Relaxed structures from a DFT study of Ir(cyclo[CCH2CH2CHCHCH2CH2CH])(MeCp) adsorbed on Ir(211)

They can include metastable forms and reference structures, such as a clean host or a free molecule. Learned potentials proposed many of the starting structures, and made any amorphous part.

A slab (C14H18Ir121), relaxed in rev-vdW-DF2 with the first 60 atoms held:
153
Lattice="13.643 0 0 -2.7286 13.3674 0 0 0 27.5" pbc="T T F"
Ir 6.822 0 6
Ir -0.273 1.337 6
Ir 6.276 2.674 6
Ir -0.819 4.01 6
Ir 5.73 5.347 6
Ir -1.364 6.684 6
Ir 5.184 8.02 6
Ir -1.91 9.357 6
Ir 4.639 10.694 6
Ir -2.456 12.031 6
Ir 2.183 0.446 6.788
Ir 8.732 1.782 6.788
Ir 1.637 3.119 6.788
Ir 8.186 4.456 6.788
Ir 1.091 5.792 6.788
Ir 7.64 7.129 6.788
Ir 0.546 8.466 6.788
Ir 7.094 9.803 6.788
Ir 0 11.139 6.788
Ir 6.549 12.476 6.788
Ir 11.187 0.891 7.575
Ir 4.093 2.228 7.575
Ir 10.642 3.565 7.575
Ir 3.547 4.901 7.575
Ir 10.096 6.238 7.575
Ir 3.002 7.575 7.575
Ir 9.55 8.912 7.575
Ir 2.456 10.248 7.575
Ir 9.004 11.585 7.575
Ir 1.91 12.922 7.575
Ir 0 0 8.363
Ir 6.549 1.337 8.363
Ir -0.546 2.674 8.363
Ir 6.003 4.01 8.363
Ir -1.091 5.347 8.363
Ir 5.457 6.684 8.363
Ir -1.637 8.02 8.363
Ir 4.912 9.357 8.363
Ir -2.183 10.694 8.363
Ir 4.366 12.031 8.363
Ir 9.004 0.446 9.151
Ir 1.91 1.782 9.151
Ir 8.459 3.119 9.151
Ir 1.364 4.456 9.151
Ir 7.913 5.792 9.151
Ir 0.819 7.129 9.151
Ir 7.367 8.466 9.151
Ir 0.273 9.803 9.151
Ir 6.822 11.139 9.151
Ir -0.273 12.476 9.151
Ir 4.366 0.891 9.938
Ir 10.914 2.228 9.938
Ir 3.82 3.565 9.938
Ir 10.369 4.901 9.938
Ir 3.274 6.238 9.938
Ir 9.823 7.575 9.938
Ir 2.729 8.912 9.938
Ir 9.277 10.248 9.938
Ir 2.183 11.585 9.938
Ir 8.732 12.922 9.938
Ir 6.803 0.002 10.724
Ir 13.357 1.331 10.71
Ir 6.252 2.663 10.727
Ir 12.799 4.006 10.719
Ir 5.708 5.345 10.707
Ir 12.258 6.684 10.716
Ir 5.164 8.003 10.698
Ir 11.711 9.359 10.719
Ir 4.619 10.688 10.729
Ir 11.168 12.029 10.718
Ir 8.147 4.445 11.448
Ir 2.151 0.441 11.456
Ir 8.689 1.762 11.48
Ir 1.599 3.117 11.455
Ir 1.056 5.797 11.457
Ir 7.604 7.123 11.467
Ir 0.512 8.469 11.459
Ir 7.055 9.8 11.489
Ir -0.033 11.137 11.458
Ir 6.502 12.471 11.503
Ir 10.638 3.558 12.249
Ir 10.103 6.244 12.244
Ir 9.531 8.906 12.24
Ir 11.17 0.88 12.254
Ir 4.099 2.243 12.258
Ir 3.558 4.912 12.255
Ir 3.002 7.592 12.267
Ir 2.448 10.254 12.274
Ir 8.96 11.577 12.267
Ir 1.933 12.909 12.268
Ir 13.612 0.001 13.138
Ir 13.072 2.672 13.132
Ir 6 4.017 13.124
Ir 12.541 5.345 13.133
Ir 5.461 6.677 13.101
Ir -1.633 8.03 13.137
Ir 4.914 9.304 13.099
Ir 4.356 11.997 13.135
Ir 11.454 10.692 13.152
Ir 6.533 1.356 13.291
Ir 1.847 1.793 13.774
Ir 8.473 3.157 13.774
Ir 1.32 4.467 13.772
Ir 7.914 5.786 13.777
Ir 0.795 7.137 13.782
Ir 0.254 9.817 13.793
Ir -0.341 12.464 13.775
Ir 8.957 0.4 13.91
Ir 7.373 8.445 13.854
Ir 6.821 11.108 14.073
Ir 4.166 0.882 14.475
Ir 10.835 2.219 14.503
Ir 3.678 3.574 14.488
Ir 10.304 4.89 14.499
Ir 3.157 6.203 14.5
Ir 9.802 7.526 14.492
Ir 2.644 8.914 14.527
Ir 9.318 10.222 14.497
Ir 8.679 12.937 14.518
Ir 2.114 11.636 14.603
Ir 4.584 10.574 15.448
C 6.751 1.387 15.487
C 7.815 0.365 15.745
H 7.005 2.424 15.752
H 4.732 7.076 15.902
C 7.15 8.861 15.92
C 6.593 10.257 15.967
C 5.46 0.902 16.065
H 8.207 8.96 16.285
C 4.364 12.519 16.343
C 2.871 12.802 16.339
H 8.603 0.73 16.427
H 6.994 6.805 16.537
C 5.04 7.645 16.818
C 6.553 7.775 16.822
H 5.019 1.517 16.866
H 3.124 8.644 16.907
C 4.203 8.891 16.901
H 6.813 12.049 17.174
C 6.881 10.959 17.286
H 4.705 12.418 17.384
H 1.006 12.796 17.428
H 1.824 11.234 17.493
C 1.995 12.32 17.49
C 4.501 10.108 17.582
H 7.903 10.732 17.638
H 4.738 6.994 17.662
H 6.902 7.967 17.853
H 3.629 10.599 18.012
C 5.813 10.455 18.291
H 2.449 12.601 18.46
H 6.181 9.583 18.853
H 5.616 11.235 19.043

A slab (C14H18Ir121), relaxed in rev-vdW-DF2 with the first 60 atoms held:
153
Lattice="13.643 0 0 -2.7286 13.3674 0 0 0 27.5" pbc="T T F"
Ir 6.822 0 6
Ir -0.273 1.337 6
Ir 6.276 2.674 6
Ir -0.819 4.01 6
Ir 5.73 5.347 6
Ir -1.364 6.684 6
Ir 5.184 8.02 6
Ir -1.91 9.357 6
Ir 4.639 10.694 6
Ir -2.456 12.031 6
Ir 2.183 0.446 6.788
Ir 8.732 1.782 6.788
Ir 1.637 3.119 6.788
Ir 8.186 4.456 6.788
Ir 1.091 5.792 6.788
Ir 7.64 7.129 6.788
Ir 0.546 8.466 6.788
Ir 7.094 9.803 6.788
Ir 0 11.139 6.788
Ir 6.549 12.476 6.788
Ir 11.187 0.891 7.575
Ir 4.093 2.228 7.575
Ir 10.642 3.565 7.575
Ir 3.547 4.901 7.575
Ir 10.096 6.238 7.575
Ir 3.002 7.575 7.575
Ir 9.55 8.912 7.575
Ir 2.456 10.248 7.575
Ir 9.004 11.585 7.575
Ir 1.91 12.922 7.575
Ir 0 0 8.363
Ir 6.549 1.337 8.363
Ir -0.546 2.674 8.363
Ir 6.003 4.01 8.363
Ir -1.091 5.347 8.363
Ir 5.457 6.684 8.363
Ir -1.637 8.02 8.363
Ir 4.912 9.357 8.363
Ir -2.183 10.694 8.363
Ir 4.366 12.031 8.363
Ir 9.004 0.446 9.151
Ir 1.91 1.782 9.151
Ir 8.459 3.119 9.151
Ir 1.364 4.456 9.151
Ir 7.913 5.792 9.151
Ir 0.819 7.129 9.151
Ir 7.367 8.466 9.151
Ir 0.273 9.803 9.151
Ir 6.822 11.139 9.151
Ir -0.273 12.476 9.151
Ir 4.366 0.891 9.938
Ir 10.914 2.228 9.938
Ir 3.82 3.565 9.938
Ir 10.369 4.901 9.938
Ir 3.274 6.238 9.938
Ir 9.823 7.575 9.938
Ir 2.729 8.912 9.938
Ir 9.277 10.248 9.938
Ir 2.183 11.585 9.938
Ir 8.732 12.922 9.938
Ir 6.794 -0.001 10.712
Ir 13.342 1.332 10.721
Ir 6.248 2.668 10.716
Ir 12.801 4.008 10.721
Ir 5.705 5.346 10.72
Ir 12.251 6.678 10.724
Ir 5.158 8.016 10.719
Ir 11.713 9.354 10.721
Ir 4.617 10.682 10.718
Ir 11.16 12.026 10.725
Ir 2.145 0.438 11.455
Ir 8.694 1.775 11.454
Ir 1.6 3.114 11.463
Ir 8.149 4.453 11.451
Ir 1.06 5.791 11.457
Ir 7.606 7.125 11.467
Ir 0.521 8.461 11.457
Ir 7.065 9.793 11.471
Ir -0.027 11.132 11.456
Ir 6.515 12.458 11.478
Ir 11.192 0.88 12.257
Ir 4.092 2.225 12.261
Ir 10.645 3.581 12.258
Ir 3.551 4.909 12.264
Ir 10.097 6.261 12.29
Ir 3.008 7.588 12.266
Ir 9.554 8.915 12.287
Ir 2.458 10.247 12.261
Ir 9.003 11.566 12.298
Ir 1.907 12.915 12.269
Ir 6.538 1.342 13.142
Ir 13.09 2.673 13.14
Ir 5.983 4.002 13.142
Ir 12.542 5.346 13.141
Ir 5.45 6.666 13.139
Ir -1.635 8.02 13.133
Ir -2.164 10.691 13.121
Ir 4.347 12.048 13.059
Ir 10.905 13.364 13.14
Ir 4.913 9.363 13.185
Ir 8.979 0.451 13.779
Ir 1.886 1.775 13.784
Ir 8.426 3.104 13.778
Ir 1.343 4.469 13.784
Ir 7.879 5.747 13.766
Ir 0.797 7.128 13.789
Ir 7.318 8.482 13.784
Ir 0.239 9.783 13.777
Ir -0.304 12.482 13.779
Ir 6.797 11.142 13.865
Ir 4.259 0.883 14.506
Ir 10.807 2.213 14.498
Ir 3.711 3.547 14.501
Ir 10.262 4.844 14.501
Ir 3.173 6.222 14.511
Ir 8.624 12.957 14.507
Ir 9.672 7.543 14.554
Ir 2.676 8.885 14.572
Ir 9.254 10.273 14.557
Ir 2.069 11.612 14.565
H 4.489 11.516 15.313
Ir 5.819 9.339 15.81
C 3.628 11.437 16.013
C 2.975 10.165 16.082
C 8.649 7.694 16.465
H -1.504 10.101 16.457
C 10.025 8.137 16.569
C 10.041 9.619 16.569
C 8.672 10.068 16.596
C 7.73 8.887 16.716
H 8.329 6.711 16.815
H 11.1 11.474 16.903
H 3.911 13.354 16.912
H 10.84 7.56 17.015
C 11.241 10.392 17.026
H 8.403 11.031 17.036
C 3.88 12.294 17.214
H 6.023 12.457 17.217
H 1.554 9.06 17.288
C 2.47 9.658 17.406
H 3.454 7.758 17.624
C 5.689 10.438 17.711
H 7.448 8.755 17.78
C 5.02 9.167 17.806
C 5.253 11.89 17.771
C 3.57 8.779 18.026
H 3.084 12.198 17.967
H 11.432 10.179 18.094
H 6.694 10.402 18.142
H 2.222 10.502 18.071
H 5.651 8.4 18.279
H 5.345 12.217 18.825
H 3.402 8.7 19.118

A slab (C14H18Ir121), relaxed in rev-vdW-DF2 with the first 60 atoms held:
153
Lattice="13.643 0 0 -2.7286 13.3674 0 0 0 27.5" pbc="T T F"
Ir 6.822 0 6
Ir -0.273 1.337 6
Ir 6.276 2.674 6
Ir -0.819 4.01 6
Ir 5.73 5.347 6
Ir -1.364 6.684 6
Ir 5.184 8.02 6
Ir -1.91 9.357 6
Ir 4.639 10.694 6
Ir -2.456 12.031 6
Ir 2.183 0.446 6.788
Ir 8.732 1.782 6.788
Ir 1.637 3.119 6.788
Ir 8.186 4.456 6.788
Ir 1.091 5.792 6.788
Ir 7.64 7.129 6.788
Ir 0.546 8.466 6.788
Ir 7.094 9.803 6.788
Ir 0 11.139 6.788
Ir 6.549 12.476 6.788
Ir 11.187 0.891 7.575
Ir 4.093 2.228 7.575
Ir 10.642 3.565 7.575
Ir 3.547 4.901 7.575
Ir 10.096 6.238 7.575
Ir 3.002 7.575 7.575
Ir 9.55 8.912 7.575
Ir 2.456 10.248 7.575
Ir 9.004 11.585 7.575
Ir 1.91 12.922 7.575
Ir 0 0 8.363
Ir 6.549 1.337 8.363
Ir -0.546 2.674 8.363
Ir 6.003 4.01 8.363
Ir -1.091 5.347 8.363
Ir 5.457 6.684 8.363
Ir -1.637 8.02 8.363
Ir 4.912 9.357 8.363
Ir -2.183 10.694 8.363
Ir 4.366 12.031 8.363
Ir 9.004 0.446 9.151
Ir 1.91 1.782 9.151
Ir 8.459 3.119 9.151
Ir 1.364 4.456 9.151
Ir 7.913 5.792 9.151
Ir 0.819 7.129 9.151
Ir 7.367 8.466 9.151
Ir 0.273 9.803 9.151
Ir 6.822 11.139 9.151
Ir -0.273 12.476 9.151
Ir 4.366 0.891 9.938
Ir 10.914 2.228 9.938
Ir 3.82 3.565 9.938
Ir 10.369 4.901 9.938
Ir 3.274 6.238 9.938
Ir 9.823 7.575 9.938
Ir 2.729 8.912 9.938
Ir 9.277 10.248 9.938
Ir 2.183 11.585 9.938
Ir 8.732 12.922 9.938
Ir 13.344 1.335 10.721
Ir 6.249 2.669 10.724
Ir 12.797 4.004 10.725
Ir 5.712 5.342 10.722
Ir 12.251 6.685 10.707
Ir 5.163 8.012 10.721
Ir 11.704 9.355 10.713
Ir 4.62 10.691 10.72
Ir 11.16 12.026 10.716
Ir 4.07 13.363 10.723
Ir 0.506 8.463 11.449
Ir -0.039 11.137 11.448
Ir 2.144 0.443 11.455
Ir 8.701 1.776 11.459
Ir 1.584 3.119 11.483
Ir 8.16 4.439 11.458
Ir 1.046 5.784 11.469
Ir 7.608 7.114 11.464
Ir 7.065 9.788 11.459
Ir 6.519 12.467 11.457
Ir 11.199 0.909 12.279
Ir 4.091 2.234 12.261
Ir 10.656 3.551 12.266
Ir 3.531 4.899 12.265
Ir 10.106 6.23 12.258
Ir 3.003 7.574 12.252
Ir 9.565 8.893 12.28
Ir 2.462 10.252 12.25
Ir 9.019 11.58 12.265
Ir 1.911 12.924 12.256
Ir 13.639 0.01 13.114
Ir 6.54 1.338 13.149
Ir 5.995 4.01 13.145
Ir -1.094 5.366 13.127
Ir 5.441 6.683 13.14
Ir 12.002 8.028 13.098
Ir 4.908 9.351 13.138
Ir -2.184 10.7 13.147
Ir 4.354 12.023 13.144
Ir 13.083 2.698 13.25
Ir 8.956 0.428 13.774
Ir 1.899 1.771 13.789
Ir 8.431 3.095 13.791
Ir 7.881 5.782 13.775
Ir 0.827 7.155 13.769
Ir 7.352 8.446 13.789
Ir 0.258 9.822 13.77
Ir 6.793 11.116 13.779
Ir -0.288 12.473 13.781
Ir 1.321 4.457 13.87
Ir 4.271 0.869 14.501
Ir 3.728 3.548 14.509
Ir 3.189 6.228 14.509
Ir 2.648 8.913 14.495
Ir 9.177 10.206 14.5
Ir 2.089 11.571 14.502
Ir 8.605 12.874 14.499
Ir 10.815 2.17 14.587
Ir 10.208 4.86 14.563
Ir 9.777 7.519 14.558
Ir 12.671 4.218 15.624
H -0.039 7.555 15.603
C 10.784 6.862 16.334
C 12.077 0.069 16.384
C 10.946 5.364 16.357
C 11.497 1.441 16.492
H 11.821 8.763 16.523
H -2.144 12.769 16.542
C 13.52 0.232 16.567
H 1.128 5.662 16.577
C -0.318 7.243 16.649
H 1.876 2.899 16.805
C 0.064 5.805 16.808
C 0.2 1.527 16.875
C 12.612 2.355 16.887
H 9.865 7.071 16.93
C 11.91 7.729 16.898
H 8.867 12.631 16.968
H 10.561 1.52 17.066
H 2.305 1.216 17.188
C 1.542 1.992 17.339
H 0.384 7.841 17.262
H 10.425 3.687 17.636
C -0.464 4.834 17.692
C 10.65 4.758 17.716
H 12.409 2.772 17.878
H 11.747 7.797 17.991
H 0.282 4.141 18.085
H 9.772 5.244 18.178
H 1.512 2.234 18.416
C 11.928 4.979 18.561
H 11.915 5.974 19.033
H 11.962 4.253 19.387

A slab (C14H18Ir121), relaxed in rev-vdW-DF2 with the first 60 atoms held:
153
Lattice="13.643 0 0 -2.7286 13.3674 0 0 0 27.5" pbc="T T F"
Ir 6.822 0 6
Ir -0.273 1.337 6
Ir 6.276 2.674 6
Ir -0.819 4.01 6
Ir 5.73 5.347 6
Ir -1.364 6.684 6
Ir 5.184 8.02 6
Ir -1.91 9.357 6
Ir 4.639 10.694 6
Ir -2.456 12.031 6
Ir 2.183 0.446 6.788
Ir 8.732 1.782 6.788
Ir 1.637 3.119 6.788
Ir 8.186 4.456 6.788
Ir 1.091 5.792 6.788
Ir 7.64 7.129 6.788
Ir 0.546 8.466 6.788
Ir 7.094 9.803 6.788
Ir 0 11.139 6.788
Ir 6.549 12.476 6.788
Ir 11.187 0.891 7.575
Ir 4.093 2.228 7.575
Ir 10.642 3.565 7.575
Ir 3.547 4.901 7.575
Ir 10.096 6.238 7.575
Ir 3.002 7.575 7.575
Ir 9.55 8.912 7.575
Ir 2.456 10.248 7.575
Ir 9.004 11.585 7.575
Ir 1.91 12.922 7.575
Ir 0 0 8.363
Ir 6.549 1.337 8.363
Ir -0.546 2.674 8.363
Ir 6.003 4.01 8.363
Ir -1.091 5.347 8.363
Ir 5.457 6.684 8.363
Ir -1.637 8.02 8.363
Ir 4.912 9.357 8.363
Ir -2.183 10.694 8.363
Ir 4.366 12.031 8.363
Ir 9.004 0.446 9.151
Ir 1.91 1.782 9.151
Ir 8.459 3.119 9.151
Ir 1.364 4.456 9.151
Ir 7.913 5.792 9.151
Ir 0.819 7.129 9.151
Ir 7.367 8.466 9.151
Ir 0.273 9.803 9.151
Ir 6.822 11.139 9.151
Ir -0.273 12.476 9.151
Ir 4.366 0.891 9.938
Ir 10.914 2.228 9.938
Ir 3.82 3.565 9.938
Ir 10.369 4.901 9.938
Ir 3.274 6.238 9.938
Ir 9.823 7.575 9.938
Ir 2.729 8.912 9.938
Ir 9.277 10.248 9.938
Ir 2.183 11.585 9.938
Ir 8.732 12.922 9.938
Ir 13.345 1.333 10.723
Ir 6.254 2.672 10.736
Ir 12.805 4.005 10.723
Ir 5.701 5.353 10.702
Ir 12.253 6.677 10.72
Ir 5.158 8.017 10.715
Ir 11.708 9.352 10.717
Ir 4.613 10.688 10.715
Ir 11.163 12.029 10.72
Ir 4.07 13.354 10.706
Ir 2.155 0.446 11.46
Ir 8.693 1.794 11.497
Ir 1.62 3.111 11.455
Ir 8.154 4.431 11.496
Ir 1.069 5.781 11.456
Ir 7.609 7.114 11.46
Ir 0.508 8.459 11.454
Ir 7.058 9.796 11.451
Ir -0.033 11.141 11.459
Ir 6.513 12.48 11.462
Ir 11.187 0.919 12.281
Ir 4.096 2.225 12.279
Ir 10.632 3.56 12.275
Ir 3.56 4.881 12.283
Ir 10.106 6.208 12.281
Ir 3.01 7.562 12.268
Ir 9.556 8.9 12.252
Ir 2.459 10.261 12.265
Ir 9.006 11.598 12.253
Ir 1.915 12.941 12.274
Ir 6.554 1.323 13.122
Ir -0.526 2.678 13.139
Ir 6.004 4.029 13.123
Ir 12.547 5.351 13.128
Ir 5.453 6.679 13.124
Ir 12 8.014 13.141
Ir 4.902 9.355 13.138
Ir 11.442 10.684 13.135
Ir 4.36 12.031 13.123
Ir 0.008 0.009 13.15
Ir 8.997 0.409 13.788
Ir 1.898 1.783 13.785
Ir 1.33 4.458 13.776
Ir 7.889 5.823 13.787
Ir 0.789 7.125 13.774
Ir 7.335 8.464 13.777
Ir 0.238 9.799 13.774
Ir 6.793 11.13 13.778
Ir -0.302 12.464 13.773
Ir 8.359 3.102 14.224
Ir 10.88 2.18 14.542
Ir 10.313 4.926 14.548
Ir 3.157 6.247 14.498
Ir 9.72 7.609 14.494
Ir 2.612 8.892 14.498
Ir 9.175 10.23 14.492
Ir 2.075 11.536 14.497
Ir 8.653 12.852 14.494
Ir 4.284 0.834 14.603
Ir 3.716 3.579 14.612
Ir 6.041 2.613 15.443
C 8.95 3.229 16.353
C 10.059 2.233 16.503
C 9.598 4.58 16.529
C 11.317 2.937 16.557
C 11.032 4.383 16.553
H 5.655 5.022 16.572
C 4.408 0.767 16.72
C 3.813 3.918 16.715
H 2.271 1.009 16.777
H 7.887 5.873 16.838
H 9.884 1.241 16.923
H 12.255 2.524 16.929
C 5.305 4.031 16.903
H 3.33 4.907 16.863
H 11.746 5.12 16.924
C 5.577 1.604 16.99
H 8.051 3.044 16.954
H 1.805 13.076 17.022
H 9.457 6.638 17.176
C 8.892 5.695 17.251
C 3.129 1.36 17.371
H 1.962 3.165 17.459
C 3.027 2.904 17.563
C 5.879 3.635 18.273
H 8.792 5.447 18.324
H 3.015 0.898 18.369
C 5.936 2.086 18.366
H 6.883 4.064 18.385
H 6.953 1.747 18.631
H 3.28 3.13 18.618
H 5.257 1.674 19.131
H 5.267 4.058 19.09

A slab (C14H18Ir121), relaxed in rev-vdW-DF2 with the first 60 atoms held:
153
Lattice="13.643 0 0 -2.7286 13.3674 0 0 0 27.5" pbc="T T F"
Ir 6.822 0 6
Ir -0.273 1.337 6
Ir 6.276 2.674 6
Ir -0.819 4.01 6
Ir 5.73 5.347 6
Ir -1.364 6.684 6
Ir 5.184 8.02 6
Ir -1.91 9.357 6
Ir 4.639 10.694 6
Ir -2.456 12.031 6
Ir 2.183 0.446 6.788
Ir 8.732 1.782 6.788
Ir 1.637 3.119 6.788
Ir 8.186 4.456 6.788
Ir 1.091 5.792 6.788
Ir 7.64 7.129 6.788
Ir 0.546 8.466 6.788
Ir 7.094 9.803 6.788
Ir 0 11.139 6.788
Ir 6.549 12.476 6.788
Ir 11.187 0.891 7.575
Ir 4.093 2.228 7.575
Ir 10.642 3.565 7.575
Ir 3.547 4.901 7.575
Ir 10.096 6.238 7.575
Ir 3.002 7.575 7.575
Ir 9.55 8.912 7.575
Ir 2.456 10.248 7.575
Ir 9.004 11.585 7.575
Ir 1.91 12.922 7.575
Ir 0 0 8.363
Ir 6.549 1.337 8.363
Ir -0.546 2.674 8.363
Ir 6.003 4.01 8.363
Ir -1.091 5.347 8.363
Ir 5.457 6.684 8.363
Ir -1.637 8.02 8.363
Ir 4.912 9.357 8.363
Ir -2.183 10.694 8.363
Ir 4.366 12.031 8.363
Ir 9.004 0.446 9.151
Ir 1.91 1.782 9.151
Ir 8.459 3.119 9.151
Ir 1.364 4.456 9.151
Ir 7.913 5.792 9.151
Ir 0.819 7.129 9.151
Ir 7.367 8.466 9.151
Ir 0.273 9.803 9.151
Ir 6.822 11.139 9.151
Ir -0.273 12.476 9.151
Ir 4.366 0.891 9.938
Ir 10.914 2.228 9.938
Ir 3.82 3.565 9.938
Ir 10.369 4.901 9.938
Ir 3.274 6.238 9.938
Ir 9.823 7.575 9.938
Ir 2.729 8.912 9.938
Ir 9.277 10.248 9.938
Ir 2.183 11.585 9.938
Ir 8.732 12.922 9.938
Ir 13.338 1.329 10.721
Ir 6.246 2.669 10.712
Ir 12.797 4.005 10.719
Ir 5.704 5.338 10.711
Ir 12.254 6.679 10.719
Ir 5.155 8.012 10.721
Ir 11.713 9.353 10.716
Ir 4.615 10.69 10.716
Ir 11.165 12.027 10.719
Ir 4.065 13.364 10.712
Ir 2.15 0.435 11.459
Ir 8.701 1.774 11.452
Ir 1.598 3.109 11.454
Ir 8.155 4.446 11.451
Ir 1.059 5.789 11.459
Ir 7.608 7.117 11.451
Ir 0.522 8.465 11.462
Ir 7.071 9.796 11.461
Ir -0.024 11.132 11.461
Ir 6.528 12.469 11.459
Ir 11.199 0.871 12.279
Ir 4.097 2.219 12.265
Ir 10.65 3.564 12.262
Ir 3.55 4.909 12.264
Ir 10.097 6.265 12.284
Ir 2.991 7.6 12.3
Ir 9.565 8.921 12.266
Ir 2.454 10.247 12.288
Ir 8.986 11.564 12.307
Ir 1.917 12.893 12.298
Ir 13.609 0.001 13.132
Ir 6.541 1.331 13.125
Ir 13.086 2.667 13.146
Ir 6 4.002 13.136
Ir 12.542 5.342 13.141
Ir 5.448 6.666 13.13
Ir -1.617 8.023 13.143
Ir 4.924 9.302 13.115
Ir -2.176 10.71 13.118
Ir 4.378 12.079 13.09
Ir 8.985 0.498 13.765
Ir 1.876 1.779 13.781
Ir 8.434 3.112 13.781
Ir 1.332 4.445 13.779
Ir 7.883 5.761 13.78
Ir 0.802 7.115 13.778
Ir 7.364 8.39 13.757
Ir 0.234 9.799 13.761
Ir -0.302 12.489 13.774
Ir 6.796 11.05 13.886
Ir 4.245 0.902 14.509
Ir 10.82 2.224 14.513
Ir 3.705 3.541 14.497
Ir 10.267 4.867 14.5
Ir 3.173 6.181 14.51
Ir 9.767 7.5 14.526
Ir 9.281 10.226 14.562
Ir 8.546 12.876 14.607
Ir 2.676 8.875 14.678
Ir 2.11 11.619 14.668
Ir 4.63 10.738 15.243
C 6.722 10.874 15.975
H 6.42 8.759 16.078
H 11.283 10.282 16.289
H 10.106 8.231 16.444
C 9.444 9.158 16.441
C 7.464 12.105 16.395
C 10.202 10.391 16.455
C 1.356 10.803 16.549
H 6.761 12.947 16.514
C 1.663 9.346 16.56
C 6.858 9.547 16.729
H 0.896 8.598 16.774
H 0.355 11.186 16.751
C 3.046 9.17 16.925
C 2.564 11.504 16.881
H 10.422 12.45 16.864
C 3.652 10.523 17.105
H 4.624 7.72 17.269
C 8.194 8.977 17.275
C 9.887 11.598 17.32
H 2.606 12.52 17.272
H 2.977 7.066 17.389
H 8.019 7.898 17.416
C 3.6 7.947 17.598
H 6.187 9.61 17.608
C 8.428 12.034 17.586
H 4.345 10.685 17.939
H 8.491 13.047 18.014
H 8.395 9.388 18.279
H 10.371 11.433 18.306
H 7.976 11.407 18.375
H 3.626 8.104 18.692
